Relaxed crystal structures

MnZrO3 (P63cm), relaxed in r2SCAN+U:
{"group": "P6_3cm", "cell": {"a": 5.915, "c": 12.103}, "sites": [["Zr", "2a", 0, 0, 0.278], ["Zr", "4b", "1/3", "2/3", 0.2201], ["Mn", "6c", 0.3364, 0, -0.0057], ["O", "6c", 0.2926, 0, 0.1775], ["O", "6c", 0.6251, 0, 0.3179], ["O", "2a", 0, 0, 0.4492], ["O", "4b", "1/3", "2/3", 0.045]]}

Be4MnO5 (R3m), relaxed in r2SCAN+U:
{"group": "R3m", "cell": {"a": 2.762, "c": 35.435}, "sites": [["Mn", "3a", 0, 0, 0], ["O", "3a", 0, 0, 0.0577], ["Be", "3a", 0, 0, 0.406], ["O", "3a", 0, 0, 0.452], ["Be", "3a", 0, 0, 0.1338], ["O", "3a", 0, 0, 0.1799], ["Be", "3a", 0, 0, 0.8619], ["O", "3a", 0, 0, 0.9079], ["Be", "3a", 0, 0, 0.2562], ["O", "3a", 0, 0, 0.3018]]}

Be4MnO5 (Cmc21), relaxed in r2SCAN+U:
{"group": "Cmc2_1", "cell": {"a": 2.766, "b": 25.47, "c": 4.424}, "sites": [["Mn", "4a", 0, 0.2752, 0.969], ["O", "4a", 0, 0.2834, 0.447], ["Be", "4a", 0, 0.348, 0.5126], ["O", "4a", 0, 0.353, 0.8837], ["Be", "4a", 0, 0.8804, 0.0107], ["O", "4a", 0, 0.8772, 0.3854], ["Be", "4a", 0, 0.939, 0.5099], ["O", "4a", 0, 0.9412, 0.887], ["Be", "4a", 0, 0.4704, 0.0093], ["O", "4a", 0, 0.4685, 0.387]]}

Be4MnO5 (Pmn21), relaxed in r2SCAN+U:
{"group": "Pmn2_1", "cell": {"a": 2.764, "b": 14.673, "c": 3.837}, "sites": [["Mn", "2a", 0, 0.0628, 0.945], ["O", "2a", 0, 0.9246, 0.8266], ["Be", "2a", 0, 0.8185, -0.0106], ["O", "2a", 0, 0.1868, 0.7208], ["Be", "2a", 0, 0.2731, -0.0187], ["O", "2a", 0, 0.7292, 0.7262], ["Be", "2a", 0, 0.6369, -0.0198], ["O", "2a", 0, 0.3642, 0.728], ["Be", "2a", 0, 0.4548, -0.0206], ["O", "2a", 0, 0.5459, 0.728]]}

Be4MnO5 (P21), relaxed in r2SCAN+U:
{"group": "P2_1", "cell": {"a": 2.757, "b": 8.929, "c": 12.713, "beta": 96.07}, "sites": [["Be", "2a", 0.082, 0, 0.1601], ["Be", "2a", 0.1488, 0.4966, 0.2903], ["Be", "2a", 0.2056, 0.2444, 0.4116], ["Be", "2a", 0.2063, 0.7446, 0.4061], ["Be", "2a", 0.2633, 0.9952, 0.5286], ["Be", "2a", 0.326, 0.4953, 0.6539], ["Be", "2a", 0.379, 0.2496, 0.7776], ["Be", "2a", 0.3835, 0.7433, 0.7698], ["Mn", "2a", 0.0398, 0.7315, 0.9932], ["Mn", "2a", 0.4457, 0.9761, 0.9177], ["O", "2a", 0.0118, 0.9672, 0.0314], ["O", "2a", 0.0858, 0.1869, 0.1687], ["O", "2a", 0.1496, 0.6839, 0.2835], ["O", "2a", 0.2036, 0.9324, 0.4057], ["O", "2a", 0.2075, 0.4329, 0.4123], ["O", "2a", 0.2645, 0.1826, 0.5335], ["O", "2a", 0.3239, 0.6816, 0.6483], ["O", "2a", 0.3794, 0.9283, 0.7652], ["O", "2a", 0.3873, 0.4369, 0.7789], ["O", "2a", 0.4193, 0.1955, 0.8984]]}

Mn2Ga2O5 (P63/mmc), relaxed in r2SCAN+U:
{"group": "P6_3/mmc", "cell": {"a": 3.205, "c": 23.21}, "sites": [["Ga", "2a", 0, 0, 0], ["Ga", "2b", 0, 0, 0.25], ["Mn", "4f", "1/3", "2/3", 0.1298], ["O", "4f", "1/3", "2/3", 0.0409], ["O", "4e", 0, 0, 0.1644], ["O", "2c", "1/3", "2/3", 0.25]]}

Zn4MnO5 (R3m), relaxed in r2SCAN+U:
{"group": "R3m", "cell": {"a": 3.236, "c": 39.946}, "sites": [["Mn", "3a", 0, 0, 0], ["O", "3a", 0, 0, 0.0517], ["Zn", "3a", 0, 0, 0.4014], ["O", "3a", 0, 0, 0.4507], ["Zn", "3a", 0, 0, 0.8003], ["O", "3a", 0, 0, 0.8496], ["Zn", "3a", 0, 0, 0.1991], ["O", "3a", 0, 0, 0.2485], ["Zn", "3a", 0, 0, 0.598], ["O", "3a", 0, 0, 0.6472]]}

Mg4MnO5 (P2/c), relaxed in r2SCAN+U:
{"group": "P2/c", "cell": {"a": 12.464, "b": 3, "c": 5.202, "beta": 97.97}, "sites": [["Mg", "4g", 0.2059, 0.2499, 0.1524], ["Mg", "4g", 0.402, 0.25, 0.5508], ["Mn", "2e", 0, 0.739, 0.25], ["O", "2f", 0.5, 0.2499, 0.25], ["O", "4g", 0.1098, 0.2473, 0.454], ["O", "4g", 0.304, 0.2503, 0.8516]]}

ZnMnO2 (P3m1), relaxed in HSE06:
{"group": "P3m1", "cell": {"a": 3.293, "c": 5.364}, "sites": [["Mn", "1b", "1/3", "2/3", 0], ["O", "1b", "1/3", "2/3", 0.3861], ["Zn", "1c", "2/3", "1/3", 0.5002], ["O", "1c", "2/3", "1/3", 0.8691]]}
